Relaxed surfaces of LaTi2N2 (Immm)

Miller indices refer to the conventional cell with roughly a = 3.3 Å, b = 4.1 Å, c = 10.9 Å. A slab's termination, or an adsorbate's site, needn't be the most stable one. Unless it was free, the lattice is the bulk crystal's, which may come from another functional.

A (001) slab (4 La, 8 N and 8 Ti atoms), relaxed in r2SCAN:
20
Lattice="4.0822 0 0 0 6.6173 0 0 0 26.9583" pbc="T T F"
La 2.041 1.654 8.032
N 2.041 0.079 9.886
N 2.041 3.229 9.886
Ti 0 0.113 10.17
Ti 0 3.196 10.17
Ti 2.041 4.963 10.941
Ti 2.041 1.654 11.239
N 0 4.963 11.18
N 0 1.654 11.502
La 0 0 13.479
La 0 3.309 13.479
N 0 4.963 15.456
Ti 2.041 4.963 15.719
N 0 1.654 15.778
Ti 2.041 1.654 16.018
Ti 0 3.422 16.789
Ti 0 6.504 16.789
N 2.041 3.388 17.073
N 2.041 6.538 17.073
La 2.041 4.963 18.926

A (001) slab (2 La, 4 N and 4 Ti atoms, net moment 0.6 μB), relaxed in r2SCAN with the first 4 atoms held:
10
Lattice="3.3087 0 0 0 4.0822 0 0 0 24.8822" pbc="T T F"
Ti 0 0 10.148
Ti 1.654 2.041 11.151
N 1.654 0 11.403
La 0 0 13.479
La 1.654 2.041 7.972
N 0 2.041 9.863
N 1.654 0 15.63
Ti 1.654 2.041 15.896
Ti 0 0 16.771
N 0 2.041 17.019

A (103) slab (10 La, 20 N and 20 Ti atoms), relaxed in r2SCAN:
50
Lattice="4.0822 0 0 0 15.0542 0 0 0 26.1732" pbc="T T F"
La 2.041 1.088 8.018
La 0 8.615 8.018
Ti 2.041 5.643 8.109
N 0 5.813 8.103
Ti 0 13.17 8.109
N 2.041 13.34 8.103
N 2.041 3.67 8.242
N 0 11.197 8.242
Ti 0 3.829 8.473
Ti 2.041 11.356 8.473
Ti 2.041 3.508 10.326
Ti 0 11.035 10.326
N 0 3.658 10.521
N 2.041 11.185 10.521
N 2.041 1.441 10.649
La 0 6.332 10.632
N 0 8.968 10.649
La 2.041 13.859 10.632
Ti 0 1.622 10.826
Ti 2.041 9.149 10.826
Ti 2.041 1.295 12.756
Ti 0 8.822 12.756
N 0 1.485 12.906
N 2.041 9.012 12.906
La 0 4.146 13.087
La 2.041 11.673 13.087
N 0 6.808 13.268
N 2.041 14.335 13.268
Ti 2.041 6.998 13.417
Ti 0 14.525 13.417
Ti 0 6.671 15.347
Ti 2.041 14.198 15.347
La 0 1.961 15.541
N 2.041 6.852 15.524
La 2.041 9.488 15.541
N 0 14.379 15.524
N 0 4.634 15.652
N 2.041 12.161 15.652
Ti 2.041 4.785 15.847
Ti 0 12.312 15.847
Ti 0 4.464 17.7
Ti 2.041 11.991 17.7
N 2.041 4.623 17.931
N 0 12.15 17.931
N 0 2.48 18.07
Ti 2.041 2.649 18.065
N 2.041 10.007 18.07
Ti 0 10.177 18.065
La 2.041 7.204 18.156
La 0 14.732 18.156

A (105) slab (12 La, 24 N and 24 Ti atoms, net moment 0.3 μB), relaxed in r2SCAN:
60
Lattice="4.0822 0 0 0 20.0446 0 0 0 26.8495" pbc="T T F"
La 0 0.396 7.886
N 2.041 12.727 8.557
N 0 2.643 8.692
Ti 0 12.859 8.804
Ti 2.041 2.734 8.974
Ti 0 4.581 9.045
Ti 2.041 14.64 9.038
N 2.041 4.749 9.069
N 0 14.791 9.059
La 2.041 7.379 9.582
La 0 17.326 9.635
Ti 2.041 11.826 10.373
N 0 19.897 10.375
N 2.041 9.789 10.48
N 0 11.9 10.574
Ti 2.041 20.032 10.604
Ti 0 1.949 10.691
Ti 0 9.882 10.703
N 2.041 2.05 10.919
La 2.041 4.59 11.658
La 0 14.573 11.658
N 2.041 7.092 12.299
N 0 17.097 12.3
Ti 0 19.171 12.332
Ti 2.041 9.128 12.437
Ti 0 7.215 12.495
Ti 2.041 17.249 12.496
N 0 9.307 12.624
N 2.041 19.323 12.567
La 2.041 1.799 13.444
La 0 11.884 13.406
N 2.041 4.376 14.225
N 0 14.404 14.283
Ti 0 4.554 14.413
Ti 2.041 6.467 14.355
Ti 0 16.478 14.353
Ti 2.041 14.556 14.517
N 2.041 16.631 14.55
N 0 6.591 14.551
La 0 9.092 15.191
La 2.041 19.154 15.192
N 0 11.633 15.93
Ti 2.041 3.8 16.147
Ti 2.041 11.734 16.158
Ti 0 13.695 16.245
N 2.041 1.782 16.276
N 0 3.894 16.37
Ti 0 1.857 16.476
N 2.041 13.83 16.475
La 2.041 16.401 17.214
La 0 6.304 17.267
N 0 8.933 17.781
Ti 2.041 9.101 17.805
N 2.041 18.936 17.791
Ti 0 19.087 17.812
Ti 0 10.949 17.876
Ti 2.041 0.823 18.046
N 2.041 11.039 18.158
N 0 0.955 18.293
La 2.041 13.287 18.963
